Relaxed crystal structures

Ru7IrO16 (Immm), relaxed in r2SCAN:
{"group": "Immm", "cell": {"a": 6.351, "b": 6.353, "c": 12.48}, "sites": [["Ru", "2a", 0, 0, 0], ["Ru", "4i", 0, 0, 0.2495], ["Ru", "4j", 0.5, 0, 0.1246], ["Ru", "4j", 0.5, 0, 0.3746], ["Ir", "2c", 0.5, 0.5, 0], ["O", "4e", 0.3042, 0, 0], ["O", "4f", 0.1944, 0.5, 0], ["O", "8l", 0, 0.1956, 0.1251], ["O", "8l", 0, 0.1943, 0.3746], ["O", "8m", 0.3055, 0, 0.2497]]}

Ru4Ir3 (P63/m), relaxed in r2SCAN:
{"group": "P6_3/m", "cell": {"a": 7.202, "c": 4.3}, "sites": [["Ru", "2c", "1/3", "2/3", 0.25], ["Ru", "6h", 0.4791, 0.0959, 0.25], ["Ir", "6h", 0.0469, 0.8053, 0.25]]}

Ru2Ir (Cmcm), relaxed in r2SCAN:
{"group": "Cmcm", "cell": {"a": 2.714, "b": 14.119, "c": 4.296}, "sites": [["Ru", "4c", 0, 0.0563, 0.25], ["Ru", "4c", 0, 0.7217, 0.25], ["Ir", "4c", 0, 0.3886, 0.25]]}

RuIr3O8 (Immm), relaxed in r2SCAN:
{"group": "Immm", "cell": {"a": 6.301, "b": 6.342, "c": 6.346}, "sites": [["Ru", "2a", 0, 0, 0], ["Ir", "2b", 0, 0.5, 0.5], ["Ir", "4f", 0.2509, 0.5, 0], ["O", "4i", 0, 0, 0.3077], ["O", "4j", 0.5, 0, 0.3081], ["O", "8n", 0.2493, 0.1918, 0]]}

Ru3Ir5 (I-4m2), relaxed in r2SCAN:
{"group": "I-4m2", "cell": {"a": 3.82, "c": 15.278}, "sites": [["Ru", "2a", 0, 0, 0], ["Ru", "4f", 0, 0.5, 0.1231], ["Ir", "2b", 0, 0, 0.5], ["Ir", "4e", 0, 0, 0.2509], ["Ir", "4f", 0, 0.5, 0.6252]]}

Ru5Ir4 (I4/mmm), relaxed in r2SCAN:
{"group": "I4/mmm", "cell": {"a": 8.082, "c": 3.808}, "sites": [["Ru", "2a", 0, 0, 0], ["Ru", "8h", 0.3344, 0.3344, 0], ["Ir", "8i", 0.3295, 0, 0]]}
